Relaxed structures: amorphous As24Ga12Ge11.5Te29.9S22.6

A learned potential made each cell by melting and quenching, and set its density. DFT then relaxed only the atoms.

A cell of the glass (As19Ga9Ge9S18Te24), relaxed in r2SCAN-D3:
79
Lattice="13.2166 0 0 0 13.2166 0 0 0 13.2166" pbc="T T T"
Ga 12.515 7.073 0.07
Ge 1.483 9.948 0.079
Ga 6.072 0.039 0.196
As 10.868 1.069 0.335
As 9.823 4.58 0.264
As 9.05 11.506 0.343
Ga 13.097 3.848 0.476
Te 5.414 9.664 0.816
S 11.117 8.653 1.036
S 4.027 0.426 1.099
As 9.2 2.462 1.532
As 4.795 4.191 1.575
Te 7.105 5.551 1.684
S 12.773 5.685 1.757
Te 3.084 6.107 1.91
Te 0.171 2.137 2.432
Te 1.519 9.626 2.628
Te 7.35 0.052 2.745
S 11.131 11.899 2.748
Ga 12.161 9.923 2.78
Ga 4.927 1.146 3.041
Ge 10.978 2.74 3.229
Ge 6.155 10.888 3.217
Te 8.16 9.053 3.33
S 4.665 3.307 3.635
Ge 6.997 6.609 4.074
Te 10.572 5.201 4.172
S 11.644 8.874 4.797
Ga 11.255 12.684 4.814
Te 3.356 13.045 4.777
As 4.434 10.585 5.044
S 10.547 1.583 5.084
S 1.431 5.234 5.113
Te 4.681 7.129 5.111
Te 8.145 4.531 5.374
As 0.291 3.473 5.745
S 0.101 12.239 5.724
Ge 9.514 9.294 5.803
S 1.817 8.897 6.135
S 9.689 11.671 6.241
Ga 13.107 9.98 6.27
Ga 1.29 6.783 6.769
Te 6.063 11.344 7
As 11.578 4.078 7.308
As 5.22 5.842 7.375
Ge 4.204 13.18 7.366
Te 12.081 6.566 7.798
Ga 0.325 0.004 7.861
Te 7.516 1.4 7.907
As 5.113 2.238 7.956
Te 1.48 2.464 7.961
Te 8.725 7.105 8.09
As 6.257 7.864 8.338
Ge 10.669 11.406 8.311
S 12.244 9.864 8.364
Te 8.283 4.269 8.558
Te 2.968 6.135 8.689
S 11.478 0.184 8.832
Te 2.382 11.966 8.835
As 12.608 3.229 9.512
S 8.965 10.665 9.567
As 0.212 5.478 10.271
As 9.889 8.69 10.416
Te 4.28 9.592 10.378
Te 4.434 2.518 10.539
As 5.832 7.452 10.764
S 11.539 6.123 11.428
Te 6.837 1.889 11.677
Te 7.827 5.082 11.674
As 7.988 7.972 11.92
S 9.447 0 12.116
S 1.489 4.359 12.097
As 11.251 3.09 12.18
S 1.176 7.939 12.234
Te 12.942 11.51 12.203
As 6.973 11.015 12.332
Ge 2.965 6.236 12.444
Ge 10.722 10.062 12.459
As 3.618 10.968 12.54

A cell of the glass (As20Ga10Ge9S18Te24), relaxed in r2SCAN-D3:
81
Lattice="13.3103 0 0 0 13.3103 0 0 0 13.3103" pbc="T T T"
S 4.61 0.852 0.158
Ga 7.639 11.056 0.227
S 1.217 0.185 0.303
Ge 12.072 11.176 0.324
Te 3.281 10.069 0.653
S 7.443 8.799 0.754
Te 10.859 4.982 1.608
Te 4.29 6.917 1.616
Ga 8.291 0.782 1.681
Te 10.926 0.86 1.881
S 7.514 12.056 2.174
As 5.934 4.89 2.346
Ga 6.433 8.158 2.833
As 12.387 8.251 2.933
Te 11.764 10.741 2.983
S 7.44 2.213 3.333
As 10.853 3.015 3.348
S 7.41 6.219 3.46
As 1.431 8.407 3.527
Te 3.548 2.595 3.556
As 5.652 0.972 3.786
As 0.184 0.63 4.051
As 1.555 6.065 4.236
S 5.483 9.64 4.171
As 13.079 3.054 4.426
As 2.566 0.309 4.482
Te 8.894 9.497 4.972
Te 9.951 0.264 5.22
As 11.12 6.376 5.292
As 1.01 9.918 5.494
Te 3.79 6.341 5.571
Te 12.433 12.705 6.116
Ge 0.096 6.319 6.192
Ge 6.526 9.552 6.23
Ge 5.617 1.204 6.305
As 10.561 8.402 6.623
As 12.152 2.794 6.714
Te 3.315 10.401 6.743
Te 10.073 4.384 6.756
Te 3.079 0.664 7.032
S 6.263 3.291 6.966
Ge 3.486 3.869 7.123
Te 6.86 6.787 7.139
As 0.734 8.35 7.374
Te 6.608 12.439 7.534
As 3.17 7.893 7.628
Ge 9.076 13.192 7.66
Te 0.587 4.397 7.896
As 9.11 7.444 8.408
Te 10.446 11.199 8.693
Te 9.493 2.007 9.072
Ga 7.097 2.987 9.105
S 3.855 4.857 9.348
As 8.432 9.666 9.33
Ga 5.754 6.148 9.477
S 12.157 7.264 9.668
S 5.577 1.584 10.168
S 7.516 4.912 10.183
Te 0.425 11.312 10.157
S 2.258 1.826 10.417
Te 3.183 11.577 10.364
Ga 0.311 8.727 10.689
S 2.215 7.595 10.766
S 5.651 8.048 10.928
As 10.943 6.04 11.066
Ge 3.974 3.211 11.225
Ga 9.609 9.386 11.435
Ga 3.581 9.162 11.536
S 6.516 11.681 11.633
Te 11.947 2.344 11.677
Ge 6.31 0.539 12.103
Ge 1.109 1.966 12.3
S 9.877 11.301 12.602
S 8.171 1.437 12.799
As 12.358 4.634 12.781
As 10.36 7.573 12.882
Ga 3.151 12.482 12.93
Ga 6.112 7.173 13
Te 6.948 4.751 13.203
Te 12.794 8.489 13.235
Te 1.652 4.369 13.255

A cell of the glass (As19Ga9Ge9S18Te24), relaxed in r2SCAN-D3:
79
Lattice="13.2166 0 0 0 13.2166 0 0 0 13.2166" pbc="T T T"
S 1.251 1.332 0.096
S 2.428 10.982 0.233
Ga 3.095 13.081 0.192
S 9.389 5.567 0.595
Ge 11.641 9.958 0.793
Te 11.085 12.519 0.91
S 9.84 8.84 1.555
S 4.497 0.637 1.76
As 10.831 6.811 1.873
Te 12.466 3.904 2.001
Te 6.904 10.52 2.09
Te 5.815 5.638 2.199
S 13.198 9.391 2.301
Ga 1.501 11.081 2.289
Ge 8.296 4.906 2.421
Te 8.532 2.292 2.502
As 1.683 4.001 2.877
Ga 5.036 12.066 2.974
Te 0.769 0.206 3.178
As 2.074 6.382 3.435
S 3.382 10.543 3.637
As 9.712 6.061 4.065
As 10.978 3.944 4.213
As 4.948 2.823 4.483
Te 10.553 11.937 4.56
As 5.972 5.077 4.775
S 6.583 12.797 4.81
As 0.959 2.995 4.994
Te 0.096 6.989 4.999
Ge 12.963 12.475 5.318
Te 3.63 6.125 5.589
Te 7.993 9.026 5.712
Ga 2.789 11.181 5.753
As 12.602 4.654 5.936
S 3.261 0.157 5.975
Ge 6.337 1.549 6.048
Ge 3.127 3.478 5.973
Te 10.673 9.548 5.953
S 0.647 10.555 6.064
S 8.369 2.478 6.339
Ga 6.734 11.131 6.437
Te 4.584 9.642 6.937
Te 12.873 0.901 7.346
Ge 2.254 0.749 7.923
Te 6.849 5.884 7.988
S 3.352 2.806 8.089
S 7.505 12.51 8.134
As 5.581 0.658 8.263
Ga 7.961 3.536 8.331
Te 10.409 7.026 8.477
Te 0.886 8.188 8.635
Te 1.288 5.508 9.093
As 4.408 6.007 9.09
S 10.161 10.754 9.38
Ge 3.241 12.282 9.609
As 4.305 8.542 9.687
Te 10.362 3.249 9.753
Ge 11.93 5.463 9.904
Te 6.982 8.703 9.95
Te 6.52 2.299 10.043
Ga 7.999 11.173 9.956
Te 0.603 11.651 9.981
S 0.749 2.392 10.154
As 10.097 8.828 10.446
As 1.252 9.313 11.032
S 3.915 0.588 11.329
Ga 13.14 0.715 11.498
As 5.065 5.222 11.457
As 10.778 0.164 11.646
Ga 2.46 2.393 11.606
Ge 12.191 8.843 11.816
S 7.893 11.885 12.05
As 10.187 2.463 12.376
S 3.237 4.341 12.42
Te 12.383 6.322 12.371
Te 4.329 7.613 12.476
As 6.775 8.602 12.608
As 6.027 10.943 12.889
Te 7.66 2.174 13.104

A cell of the glass (As18Ga10Ge9S18Te23), relaxed in r2SCAN-D3:
78
Lattice="13.1427 0 0 0 13.1427 0 0 0 13.1427" pbc="T T T"
Te 0.25 7.999 0.139
Ga 11.891 1.915 0.31
Te 6.195 5.014 0.481
Ga 2.741 7.339 0.596
As 6.979 1.409 0.756
Te 7.125 8.916 1.134
Te 0.965 0.874 1.158
As 4.96 0.129 1.281
As 9.609 9.686 1.54
As 9.717 12.162 1.515
As 2.41 10.705 1.651
Te 3.068 4.903 1.825
As 0.022 9.876 1.867
S 3.703 8.904 1.986
S 10.916 2.191 2.336
As 6.112 11.573 2.747
Te 10.148 6.395 3.117
As 8.094 12.952 3.246
As 12.922 1.863 3.289
Te 0.401 4.664 3.309
Te 4.96 5.962 3.733
Ge 9.463 9.531 4.039
Te 2.58 12.069 3.991
Te 0.42 8.536 4.145
Te 7.335 3.081 4.186
S 12.211 12.029 4.327
S 3.705 2.418 4.537
As 8.006 6.32 4.698
S 7.61 8.587 4.92
As 11.115 7.94 5.001
As 4.999 11.405 5.045
S 8.731 11.614 5.023
Te 3.852 8.043 5.169
Ge 5.192 3.837 5.572
S 10.514 1.864 5.68
Ge 0.608 10.938 5.713
As 12.801 5.007 5.84
Ga 10.676 12.737 5.781
Ga 2.612 2.756 6.46
Ga 8.613 3.128 6.451
S 5.456 13.078 6.473
S 0.894 1.146 6.74
Ga 12.354 2.763 6.834
Te 9.095 5.645 7.007
Ga 1.806 4.943 7.112
Te 3.155 7.139 7.642
As 10.127 9.758 7.817
S 10.558 12.033 7.971
S 3.842 2.019 8.344
Te 12.533 8.835 8.27
Te 6.336 9.719 8.365
Te 7.622 1.786 8.487
Ge 5.003 11.969 8.474
S 2.8 11.629 8.606
Ga 2.049 0.652 8.773
S 11.478 3.247 8.82
Ge 12.771 11.46 9.04
As 5.619 5.226 9.359
S 1.619 4.748 9.503
Ga 3.666 3.744 9.87
Ga 0.099 3.153 10.172
As 7.242 3.614 10.293
Ge 9.598 9.765 10.252
S 5.643 13.094 10.386
S 0.848 1.06 10.598
As 7.232 10.271 10.748
Te 9.867 7.333 11.263
Te 11.343 11.267 11.438
Te 10.211 1.113 11.498
Ge 5.569 6.438 11.503
S 3.582 7.414 11.641
Te 9.656 4.101 11.702
Ge 7.406 8.073 11.805
S 3.664 2.74 11.92
Ge 5.855 2.815 12.182
Te 4.331 11.942 12.156
Te 12.538 4.273 12.497
As 8.297 12.802 12.715

A cell of the glass (As20Ga10Ge9S18Te24), relaxed in r2SCAN-D3:
81
Lattice="13.3103 0 0 0 13.3103 0 0 0 13.3103" pbc="T T T"
Ga 0.246 4.899 0.082
As 2.358 10.859 0.081
Te 8.714 0.969 0.208
Te 6.086 3.688 0.157
As 11.668 8.897 0.186
As 10.694 12.618 0.466
Te 8.246 6.885 1.119
S 11.544 5.142 1.191
S 2.089 4.605 1.271
Te 9.572 10.285 1.341
Te 1.343 1.297 2.104
As 4.736 11.826 2.068
As 2.215 11.969 2.351
As 12.114 2.004 2.455
S 5.719 0.414 2.64
S 0.325 7.76 2.677
As 10.764 0.001 2.835
Ga 5.966 4.043 2.813
Te 5.647 6.681 3.106
Ga 12.182 6.118 3.263
As 12.551 11.687 3.283
S 7.931 3.303 3.605
As 10.946 9.868 3.58
S 4.051 3.297 3.688
S 10.161 6.644 4.098
Ge 4.098 1.078 4.177
S 0.088 4.594 4.455
S 7.662 11.785 4.523
Ga 1.385 8.107 4.578
S 2.523 10.063 4.708
As 11.999 2.861 4.788
As 4.721 9.728 4.969
Ge 9.576 10.939 5.319
Te 3.023 6.198 5.429
As 6.762 6.649 5.537
As 0.495 1.386 5.643
Ge 12.637 12.554 5.578
Ga 7.173 3.098 5.658
S 5.657 1.364 6.064
Ga 10.534 7.446 6.137
S 10.465 12.844 6.14
Ge 6.745 12.712 6.361
S 5.992 4.817 6.559
As 4.841 7.866 6.617
Te 13.028 8.338 6.747
S 9.428 9.338 6.852
As 4.914 11.224 6.972
Te 9.02 2.664 7.501
S 9.797 5.808 7.538
Ge 1.473 6.556 7.583
Te 0.481 11.743 7.753
As 0.036 1.055 8.076
Ge 8.102 0.302 8.23
As 6.595 9.768 8.164
Te 0.01 4.516 8.324
Te 2.429 1.371 9.072
Te 2.859 8.101 9.173
As 10.601 6.299 9.564
Te 9.752 12.29 9.693
Ge 7.643 3.562 9.805
Te 6.567 6.079 9.918
Te 5.14 10.929 9.884
Te 6.211 0.878 9.999
Ge 1.457 3.461 10.19
Te 8.886 8.112 10.513
S 3.261 4.651 10.912
Te 9.945 4.142 10.981
Te 11.15 9.762 11.086
Ge 2.683 6.851 11.416
Ga 7.957 12.851 11.514
Te 0.14 6.923 11.789
S 0.018 2.949 11.908
Te 0.63 12.098 11.932
Te 6.626 10.61 12.304
S 3.408 1.532 12.464
Ga 6.49 6.171 12.576
Ga 1.235 1.14 12.781
As 10.482 6.721 12.958
As 4.461 12.202 12.985
Ga 3.511 3.665 13.152
Te 4.334 7.641 13.18

A cell of the glass (As19Ga9Ge10S18Te24), relaxed in r2SCAN-D3:
80
Lattice="13.2655 0 0 0 13.2655 0 0 0 13.2655" pbc="T T T"
Te 7.262 2.432 0.118
Te 5.436 11.178 0.175
As 8.984 12.384 0.254
As 9.672 1.449 0.581
Ge 12.384 4.357 0.714
Te 0.822 6.316 0.724
S 10.247 4.896 0.845
As 1.22 11.699 0.851
S 5.943 5.533 1.029
Te 8.527 8.346 0.954
As 12.682 1.07 1.445
As 3.308 10.47 1.542
S 1.594 0.567 1.552
As 6.167 7.702 1.779
As 5.933 12.789 2.183
As 9.7 11.3 2.343
Ga 6.755 3.697 2.447
Ga 9.904 6.534 2.378
S 12.859 3.032 2.491
Te 0.207 10.896 3.187
S 11.648 7.663 3.253
As 3.828 12.061 3.383
Te 11.577 12.901 3.598
S 5.117 2.906 3.737
Te 8.568 1.326 3.846
As 7.755 12.065 3.758
Te 8.31 5.21 4.055
Te 1.459 5.061 4.182
As 2.429 8.581 4.22
As 6.663 7.295 4.254
As 3.609 6.464 4.463
S 8.171 8.887 4.548
Ge 12.738 6.73 4.941
Te 4.378 10.068 5.063
Ga 6.389 1.872 5.347
Te 10.777 3.121 5.688
Te 1.652 0.371 5.837
As 0.613 8.721 5.906
S 5.433 13.212 6.05
As 2.983 2.549 6.372
As 0.824 3.751 6.828
Te 11.198 5.671 6.759
Ga 8.464 8.877 6.839
S 8.993 12.832 6.811
Te 4.543 5.945 6.914
S 6.963 3.161 7.097
S 10.615 9.415 7.177
Ga 6.933 12.535 7.636
S 12.004 12.871 7.643
S 1.361 7.716 7.832
Ga 11.263 1.782 7.899
Ge 3.693 8.77 7.921
Ge 2.179 5.502 7.974
Te 7.91 6.575 8
S 6.824 10.139 7.976
Ga 10.218 11.431 8.038
Ge 0.899 0.229 8.378
S 3.405 2.355 8.568
Ga 5.673 2.333 8.722
S 0.114 2.488 8.743
Te 2.665 11.173 8.882
Te 9.449 2.408 9.654
Te 6.386 0.223 10.003
S 9.386 11.401 10.157
Ge 7.389 10.093 10.302
Te 5.733 4.589 10.421
Ge 2.34 5.839 10.441
Te 8.563 7.608 10.445
Te 11.66 5.182 10.542
Te 3.921 7.974 10.639
As 13.133 8.955 10.633
As 2.134 9.948 11.153
Ge 0.292 6.689 11.449
S 12.23 13.17 11.399
Ge 10.915 1.702 11.667
As 12.837 3.261 11.84
Te 3.437 3.991 11.831
Ga 10.744 11.578 12.027
Ge 7.634 5.088 12.519
Te 11.895 9.424 12.884
